Relaxed structures: amorphous Sb37Si19As13Te31

A learned potential made each cell by melting and quenching, and DFT then relaxed it at 0 K.

A cell of the glass, with its volume free (13 As, 37 Sb, 19 Si and 31 Te atoms), relaxed in r2SCAN+rVV10:
100
Lattice="14.6331 0 0 0 14.6331 0 0 0 14.6331" pbc="T T T"
Te 5.945 11.67 0.007
Sb 1.329 1.46 0.12
Sb 11.843 9.344 0.274
As 9.497 1.325 0.687
Sb 12.803 12.293 1.006
Sb 5.51 3.922 1.139
Sb 9.529 3.992 1.224
Sb 2.013 10.087 1.216
Te 6.859 8.039 1.288
Te 13.434 0.912 1.436
Sb 13.496 4.384 1.623
Sb 13.699 7.303 1.945
Te 3.107 6.992 1.953
Te 2.306 13.488 2.009
Si 6.443 10.326 2.195
As 2.845 3.05 2.622
Te 5.755 0.228 2.78
Sb 8.632 11.614 2.79
Si 0.062 12.582 2.836
Te 9.522 6.887 3.149
Sb 10.134 0.537 3.204
Sb 5.461 6.076 3.207
As 0.252 10.275 3.325
Si 0.804 4.06 3.409
Sb 10.436 9.56 3.746
Te 4.459 10.696 3.722
Sb 3.242 0.798 4.02
Sb 1.205 6.641 3.956
Sb 11.936 5.888 4.235
Sb 10.56 3.272 4.361
Sb 7.719 3.858 4.479
Sb 7.666 0.997 4.698
As 14.018 13.925 4.681
Sb 12.029 12.116 4.762
Te 4.128 3.845 4.858
Te 14.528 2.971 5.555
Si 0.789 10.731 5.647
As 7.177 8.51 5.737
Si 5.821 10.478 5.823
Te 7.154 12.612 5.897
Te 3.44 7.421 6.234
Si 9.338 9.469 6.196
As 1.168 13.057 6.16
As 13.133 10.174 6.289
Si 11.946 6.337 6.797
Sb 11.405 2.293 6.929
As 14.235 7.032 6.857
Si 2.448 9.603 6.893
As 10.936 13.27 6.919
As 8.176 4.513 7.076
Sb 1.101 4.855 7.443
As 4.301 10.962 7.574
Te 5.713 5.25 7.719
Si 10.521 8.028 7.658
Sb 9.02 11.59 7.739
Si 6.563 7.658 7.87
Si 12.592 11.856 7.893
Te 8.625 2.087 8.092
Si 14.559 13.02 8.213
As 11.513 4.566 8.315
Te 2.95 1.559 8.628
Si 14.228 8.066 9.013
Si 5.135 9.211 8.991
Si 1.467 9.477 9.003
Te 13.809 0.643 9.106
Te 8.674 7.225 9.24
Si 12.005 8.718 9.359
Sb 13.873 4.037 9.493
Sb 5.157 0.024 9.784
Te 1.373 11.839 9.956
Sb 11.063 0.013 10.136
Te 11.603 11.101 10.11
Te 2.766 6.02 10.222
Si 3.23 8.484 10.207
Te 6.709 10.614 10.446
Te 6.035 2.67 10.557
Sb 10.243 2.755 10.656
Sb 1.88 2.558 11.015
Sb 14.448 6.427 11.047
Te 11.466 7.176 11.273
Te 7.869 13.753 11.422
Sb 1.1 0.017 12.219
Sb 3.879 13.65 12.208
Sb 8.041 1.732 12.436
Si 4.128 2.863 12.352
Te 3.333 9.534 12.521
As 12.273 3.057 12.831
Sb 13.751 9.651 12.772
Te 11.845 13.849 12.758
Sb 6.202 9.287 12.919
Te 9.593 10.031 13.127
Sb 0.135 3.923 13.717
Te 3.827 4.996 13.697
Te 11.166 5.178 13.895
Te 4.769 1.041 13.997
Sb 0.489 11.879 14.011
Te 7.564 4.928 14.081
Si 11.67 1.255 14.287
Sb 0.803 7.879 14.363
Sb 8.801 12.342 14.481

A cell of the glass, with its volume free (13 As, 37 Sb, 19 Si and 31 Te atoms), relaxed in r2SCAN+rVV10:
100
Lattice="14.6312 0 0 0 14.6312 0 0 0 14.6312" pbc="T T T"
As 8.157 12.762 0.188
Sb 10.401 7.373 0.289
Te 11.127 0.961 0.372
Si 8.151 3.943 0.588
Te 4.494 9.588 0.737
Te 14.293 13.482 0.679
Sb 1.954 11.745 0.842
As 7.01 1.892 1.038
Sb 12.057 5.06 0.967
Sb 1.955 1.641 1.055
Te 6.747 5.978 1.052
Sb 2.415 6.12 1.108
Sb 5.905 12.22 1.64
Si 9.896 4.209 2.148
Te 1.01 4.082 2.397
Sb 12.705 11.161 2.394
Te 10.58 13.008 2.45
Te 0.778 8.069 2.46
Te 7.618 9.862 2.545
Si 7.707 1.881 3.356
Te 11.431 8.789 3.45
Te 13.37 1.446 3.52
Te 8.902 6.082 3.551
Sb 0.63 13.975 3.645
As 10.009 2.453 3.796
Te 7.386 14.055 3.973
Te 3.854 1.743 4.121
Te 4.605 8.208 4.148
Si 9.349 9.957 4.333
Te 3.72 12.34 4.404
Si 2.092 8.045 4.614
Sb 6.052 3.456 4.825
Sb 13.378 12.228 5.028
Sb 11.268 14.196 5.036
Si 5.083 14.39 5.033
Te 12.734 5.3 5.354
As 1.264 10.007 5.711
Sb 8.998 4.139 5.775
Sb 5.186 10.369 5.843
As 1.978 6.06 5.918
Te 8.168 8.357 5.947
Sb 14.403 2.465 6.046
Te 9.775 11.738 6.074
Te 1.551 0.127 6.492
Si 14.439 6.529 6.76
Sb 13.763 9.037 6.976
Si 10.875 5.553 7.094
As 10.403 7.918 7.193
Si 6.098 2.45 7.336
Si 3.046 9.773 7.258
Te 12.235 1.502 7.428
Te 5.444 14.619 7.522
Sb 5.68 6.136 7.682
Sb 0.284 12.618 7.929
Sb 3.016 7.264 8.111
Te 8.323 2.815 8.486
Sb 4.297 3.803 8.704
Sb 7.101 11.596 8.929
Te 2.748 11.565 9.033
Te 10.055 13.898 8.969
Sb 11.515 11.459 9.102
Si 9.217 7.952 9.223
As 11.688 4.994 9.334
Sb 14.262 5.866 9.3
Te 0.24 2.946 9.516
As 5.572 9.401 9.466
Si 6.958 7.468 9.616
Sb 14.266 0.138 9.827
Sb 14.599 8.763 9.9
As 9.262 10.281 9.883
Si 10.802 6.862 10.554
Te 3.368 1.051 10.704
Sb 6.251 3.798 10.894
As 12.173 8.731 11.076
Sb 11.68 0.166 11.18
As 5.826 12.519 11.192
Sb 2.038 3.557 11.748
Sb 3.101 7.332 11.715
Si 5.526 10.219 11.711
Sb 12.703 12.178 11.695
Te 8.501 0.457 11.989
Si 7.299 7.303 11.954
Si 9.05 10.697 12.199
Sb 1.332 14.201 12.221
As 9.459 6.381 12.516
Si 7.799 12.687 12.475
Sb 5.307 1.623 12.715
Sb 8.96 3.809 12.737
Te 1.401 10.646 12.933
Sb 5.422 5.854 12.983
Si 3.655 9.542 12.982
As 7.277 9.356 13.131
Te 0.964 6.244 13.22
Sb 11.724 3.298 13.301
Sb 0.253 1.956 13.374
Sb 12.662 8.737 13.717
Sb 11.061 11.126 13.818
Te 3.877 3.354 14.491
Te 3.835 13.679 14.52
Si 8.627 0.465 14.584

A cell of the glass, with its volume free (13 As, 37 Sb, 19 Si and 31 Te atoms), relaxed in r2SCAN+rVV10:
100
Lattice="14.5904 0 0 0 14.5904 0 0 0 14.5904" pbc="T T T"
Sb 12.589 7.361 0.135
Sb 13.578 4.629 0.235
Si 5.161 0.279 0.3
Si 1.549 3.845 0.398
Te 10.042 4.131 0.746
Te 3.026 11.52 0.713
Si 8.101 11.61 0.8
Sb 5.922 2.753 0.87
Sb 8.364 6.528 1
Te 13.575 11.547 1.101
Si 1.151 1.766 1.435
Te 10.339 0.045 1.499
Te 6.655 9.631 1.601
Sb 2.497 8.895 1.656
Te 2.704 5.263 2.172
Sb 10.644 7.869 2.224
Te 13.395 2.071 2.295
Sb 14.318 9.166 2.497
Si 9.185 12.639 2.594
Sb 4.462 14.282 2.774
As 2.586 1.545 3.319
Te 6.683 1.527 3.322
Te 0.228 5.901 3.346
Te 7.197 5.665 3.487
Sb 13.549 14.092 3.59
Sb 9.431 3.974 3.832
Te 11.037 11.439 3.865
As 11.196 6.056 4.143
Te 4.098 7.437 4.545
Te 3.322 11.204 4.505
Te 7.526 12.799 4.536
Sb 0.685 10.276 5.019
Te 11.346 0.653 5.051
Sb 4.612 3.367 5.056
As 8.464 9.001 5.091
Sb 1.345 14.546 5.147
Sb 12.719 3.173 5.576
Sb 1.432 7.479 5.58
Si 9.216 11.239 5.646
Si 10.155 7.407 5.821
Te 1.899 4.093 6.252
Te 8.771 2.769 6.444
Te 4.629 0.942 6.5
Te 12.259 8.565 6.681
As 5.229 7.166 6.894
Si 3.912 10.645 6.912
Si 7.076 8.741 7.021
Sb 0.259 1.862 7.067
As 6.219 10.944 7.346
Te 13.484 12.696 7.252
Si 11.439 14.143 7.413
Sb 5.837 4.625 7.521
As 9.074 6.119 7.535
Si 11.028 3.155 7.569
Sb 13.237 6.144 7.756
Sb 3.126 8.384 8.14
Sb 9.702 12.282 8.101
Sb 7.65 14.307 8.083
Te 2.848 12.581 8.215
Si 3.382 4.2 8.372
As 8.492 8.17 8.815
Sb 3.209 1.638 8.944
As 10.958 5.2 8.868
As 11.572 1.336 9.01
Sb 12.368 10.909 9.357
Te 0.531 9.738 9.511
Si 5.777 10.716 9.69
Sb 9.015 1.575 9.87
Te 2.569 5.803 10.076
Si 6.122 13.947 10.204
Sb 6.55 7.052 10.378
Sb 14.013 7.257 10.366
As 4.587 8.823 10.376
As 4.303 12.452 10.395
Te 5.584 1.851 10.515
Te 0.123 13.93 10.636
As 7.853 10.925 10.809
Te 11.378 8.273 10.852
Te 1.103 3.004 11.294
Sb 12.623 12.477 11.825
Sb 9.666 14.135 11.799
Sb 12.855 4.541 12.047
Si 7.354 12.973 11.951
Te 7.747 4.103 12.198
Sb 7.962 8.792 12.413
Si 14.472 1.062 12.45
Te 12.053 1.89 12.693
Sb 2.112 10.639 12.708
Sb 10.578 6.223 12.912
Sb 3.365 0.454 13.007
Sb 3.292 3.373 13.085
Sb 13.86 10.244 13.21
Sb 2.027 7.85 13.608
Te 4.764 7.029 13.734
As 5.707 9.471 13.711
Te 9.918 10.712 13.958
Si 8.788 0.415 14.108
Si 8.199 2.726 14.177
Si 6.997 13.454 14.256
Sb 0.961 14.348 14.438

A cell of the glass, with its volume free (13 As, 37 Sb, 19 Si and 31 Te atoms), relaxed in r2SCAN+rVV10:
100
Lattice="14.496 0 0 0 14.496 0 0 0 14.496" pbc="T T T"
Te 2.455 4.677 0.056
As 9.485 11.393 0.294
Te 5.432 11.506 0.404
Sb 2.454 8.662 0.578
Sb 11.381 1.381 0.902
Te 12.416 5.972 1.133
As 8.051 0.073 1.359
Sb 14.107 0.41 1.383
Te 4.862 2.355 1.519
Sb 8.755 7.822 1.462
Si 7.607 12.245 1.539
Sb 1.58 11.682 1.74
Sb 13.2 12.235 1.879
Sb 3.31 13.992 1.885
Si 12.642 8.369 1.959
Sb 0.735 4.59 2.358
As 10.224 14.045 2.459
Sb 6.409 9.088 2.717
Sb 10.542 9.724 2.778
Si 6.759 1.373 2.936
Sb 6.248 5.068 3.065
Sb 1.839 7.157 3.056
Te 10.752 5.17 3.214
As 14.231 8.674 3.703
Te 7.786 11.332 3.894
Te 14.379 1.32 4.017
As 7.867 3.202 4.096
Te 2.521 3.461 4.371
Te 10.364 1.278 4.663
Sb 2.353 10.102 4.747
Te 7.076 7.236 4.812
As 6.119 0.184 4.891
Te 12.68 12.18 4.87
Sb 3.395 0.253 4.962
Sb 12.925 4.733 5.004
Te 4.389 11.963 5.037
Sb 4.314 5.555 5.129
Sb 1.041 12.567 5.18
Te 10.403 8.391 5.328
Si 12.538 0.207 5.359
Sb 13.162 7.557 5.938
Si 6.714 2.187 5.969
Sb 11.273 3.421 6.953
Sb 0.43 2.862 7.119
Sb 4.835 3.517 7.131
Te 9.174 5.363 7.051
Te 9.688 12.628 7.128
Te 1.294 6.359 7.363
Sb 3.459 8.435 7.361
Te 6.473 9.784 7.378
As 13.397 0.641 7.569
Sb 2.702 0.929 7.848
Sb 10.47 10.055 7.817
Sb 13.311 10.65 7.805
Te 8.06 1.521 8.024
Sb 0.789 13.157 8.023
Sb 6.978 12.578 8.11
As 2.475 10.412 8.833
Sb 6.977 4.033 9.03
Sb 4.899 6.589 9.086
As 12.133 7.274 9.183
Si 10.15 5.978 9.336
Si 14.277 6.115 9.453
As 14.41 3.761 9.636
Si 6.591 8.495 9.595
Te 4.292 13.595 9.958
Sb 12.185 0.483 10.139
Si 8.658 7.625 10.316
As 10.072 3.905 10.528
Si 12.342 3.087 10.63
Sb 2.717 3.342 10.589
Si 3.954 11.184 10.561
Si 7.615 11.865 10.578
Si 1.263 9.529 10.702
Te 13.534 10.716 10.651
Te 0.382 0.258 10.857
As 9.96 11.362 10.911
Si 1.105 7.214 11.104
Si 6.02 10.178 11.137
Te 5.44 2.547 11.341
Sb 3.419 6.039 11.486
Te 11.813 7.624 11.825
Si 9.718 9.14 11.767
Te 7.583 13.99 11.975
Te 7.604 6.317 12.25
As 2.647 10.42 12.443
Si 9.594 12.745 12.85
Sb 1.38 2.279 12.985
Te 13.084 3.61 12.977
Sb 10.119 5.025 12.966
Te 11.761 14.046 13.202
Si 6.266 9.573 13.418
Sb 1.163 12.444 13.366
Te 3.366 14.294 13.446
Sb 0.493 7.035 13.683
Sb 5.973 3.963 13.798
Si 8.589 9.382 13.862
Te 8.543 2.961 14.291
Te 13.357 9.547 14.31
Te 5.048 7.504 14.431

A cell of the glass, with its volume free (13 As, 37 Sb, 19 Si and 31 Te atoms), relaxed in r2SCAN+rVV10:
100
Lattice="14.7244 0 0 0 14.7244 0 0 0 14.7244" pbc="T T T"
Sb 12.182 6.169 0.247
As 6.687 8.887 0.177
Te 14.115 11.212 0.185
Te 2.269 14.193 0.29
Te 9.369 5.82 0.547
As 8.018 12.261 0.681
Te 2.385 3.085 0.858
As 5.702 11.439 0.889
As 7.097 0.153 1.004
Si 0.675 9.176 0.981
Sb 13.658 14.686 1.021
Sb 10.06 2.65 1.224
As 2.765 10.296 1.276
Si 1.309 12.158 1.558
Te 10.833 14.494 1.712
Te 5.49 2.623 2.105
Sb 12.469 3.951 2.105
Sb 9.379 10.463 2.241
Sb 5.052 13.714 2.286
Sb 7.484 8.288 2.657
Te 14.559 8.118 3.147
Sb 5.564 5.494 3.192
As 13.917 1.369 3.308
Sb 1.177 3.322 3.414
Si 3.383 9.694 3.475
Sb 2.518 7.221 3.651
Sb 12.924 11.37 3.706
Si 0.683 12.361 3.833
Sb 8.025 2.034 3.943
Si 5.682 9.769 3.877
Te 8.142 4.856 4.094
Sb 11.844 14.088 4.434
Sb 6.255 12.244 4.479
Si 0.558 14.579 4.564
Te 2.674 1.24 4.699
Sb 11.507 4.87 4.728
Si 2.432 11.259 4.998
Sb 9.229 12.783 5.038
Te 10.464 2.38 5.507
Te 4.509 4.698 5.768
Te 8.921 8.646 5.932
Sb 3.994 13.088 6.06
Te 13.574 3.509 6.198
Te 5.644 8.754 6.238
Si 12.31 10.737 6.192
Te 6.611 1.348 6.392
Te 12.918 8.189 6.424
Sb 3.087 7.402 6.488
Si 10.009 10.756 6.549
Te 1.4 9.958 6.941
Sb 13.929 14.567 6.851
Sb 6.886 4.724 7.413
Sb 0.514 5.471 7.381
Sb 8.167 13.974 7.461
As 13.408 12.098 7.796
As 1.571 14.332 8.139
Te 2.26 3.425 8.342
Te 10.512 5.307 8.268
Sb 5.081 11.741 8.363
Te 10.525 0.406 8.544
Si 12.112 7.241 8.646
Si 2.672 10.897 8.976
Sb 6.588 7.089 9.083
Sb 9.717 11.07 9.187
Si 11.614 12.913 9.193
Si 1.022 1.528 9.505
Sb 5.596 3.158 9.486
As 14.138 6.391 9.651
As 1.101 12.51 9.806
As 13.446 2.156 9.874
Te 4.817 14.111 9.956
Te 2.765 8.588 10.089
Te 11.395 9.013 10.316
Sb 8.851 5.924 10.492
Te 8.177 3.135 10.64
Sb 4.638 5.624 10.623
Si 13.813 4.35 10.893
Si 2.659 13.611 11.178
Te 12.548 13.306 11.595
As 1.654 0.969 11.727
Si 13.969 0.75 11.783
Te 6.203 10.718 11.855
Te 1.381 4.487 11.999
Te 8.335 14.411 12.134
Sb 11.668 4.895 12.386
Sb 8.73 11.694 12.781
Te 4.801 1.754 12.894
Sb 6.333 5.617 12.918
Sb 3.107 9.042 12.882
Sb 10.92 2.234 13.215
As 2.787 12.31 13.184
Sb 8.678 7.852 13.397
Si 5.15 12.367 13.486
Si 6.228 14.482 13.534
Si 13.389 1.754 13.841
Te 0.842 7.504 13.84
Sb 6.817 3.086 14.35
Sb 0.007 3.983 14.401
Sb 4.648 7.197 14.575
Te 10.733 9.488 14.702

A cell of the glass, with its volume free (13 As, 37 Sb, 19 Si and 31 Te atoms), relaxed in r2SCAN+rVV10:
100
Lattice="14.5266 0 0 0 14.5266 0 0 0 14.5266" pbc="T T T"
Te 2.351 1.087 0.03
Te 9.458 2.614 0.022
As 12.303 9.158 0.188
Te 8.325 10.248 0.158
Si 9.805 6.591 0.373
Te 2.85 11.364 0.506
Sb 12.663 2.756 0.608
Te 3.62 5.925 0.68
Si 13.475 7.096 0.693
Te 7.591 13.589 1.337
Sb 11.665 0.156 1.597
Sb 4.944 3.496 1.576
Te 14.138 13.368 1.729
Si 11.629 6.177 1.846
Te 7.809 7.216 1.753
Sb 0.809 3.048 1.866
As 0.647 8.224 1.894
Te 4.401 9.497 2.133
As 11.794 4.001 2.836
Sb 13.081 9.826 2.754
Sb 9.35 2.802 2.897
Te 3.615 13.926 3.091
Sb 6.334 0.7 3.231
Sb 7.085 4.813 3.182
Te 10.107 11.403 3.159
Sb 6.002 11.363 3.736
Te 5.101 6.993 3.937
Te 11.548 7.71 3.856
Sb 3.668 3.486 4.146
Te 14.466 5.026 4.125
Sb 8.284 9.675 4.419
Sb 2.051 11.875 4.458
Sb 1.616 1.45 4.759
Sb 10.166 13.745 4.842
Sb 4.026 10.02 5.362
Sb 2.361 5.799 5.458
Te 7.32 13.859 5.515
Sb 6.099 3.206 5.587
Te 13.589 14.079 5.574
Te 10.427 2.195 6.059
Sb 9.005 6.497 6.331
Sb 3.697 0.315 6.384
Sb 6.241 7.516 6.445
Te 0.743 8.264 6.378
Sb 0.902 3.576 6.737
Te 12.848 10.361 6.725
Sb 8.337 10.69 7.137
Sb 1.879 12.701 7.226
Sb 10.72 12.308 7.302
As 5.484 5.086 7.376
Sb 12.818 1.289 7.555
Te 11.722 4.902 7.886
Si 9.552 8.52 7.952
Si 7.76 4.966 8.074
Te 4.162 11.133 8.062
Sb 8.416 2.382 8.228
Te 3.294 2.469 8.269
Si 11.809 8.875 8.52
Si 1.397 8.349 8.813
Sb 1.122 0.714 9.325
Si 12.617 6.779 9.304
As 3.758 8.179 9.303
As 0.425 6.39 9.729
Te 8.799 13.552 9.73
Sb 5.678 13.951 9.759
Sb 10.704 3.006 9.934
As 0.835 10.425 9.892
Te 12.947 13.759 9.997
Si 8.592 8.211 10.06
Si 7.891 6.01 10.159
Te 3.698 5.667 10.51
As 6.807 9.716 10.475
As 11.7 10.189 10.542
Te 6.268 2.093 10.655
Te 2.83 13.76 10.974
Te 0.27 2.875 11.074
Si 9.753 5.048 11.227
Sb 3.113 9.94 11.272
Si 13.816 9.507 11.45
Si 5.97 6.141 11.504
As 11.624 6.49 11.48
Si 10.382 8.499 11.54
Sb 8.76 0.927 11.901
Si 0.265 7.376 11.898
Sb 8.285 11.482 11.963
Sb 12.9 0.707 12.399
Sb 5.663 12.653 12.383
Sb 2.634 3.177 12.551
Te 6.093 8.378 12.639
As 2.273 8.037 12.932
Te 6.552 4.52 13.37
As 14.067 5.657 13.428
Si 9.065 4.872 13.46
As 13.837 10.701 13.511
Te 10.851 13.505 13.627
Sb 0.579 13.583 13.57
Sb 6.466 0.525 13.671
Si 10.076 8.697 13.852
Si 1.54 4.703 14.42
Si 1.208 9.528 14.464
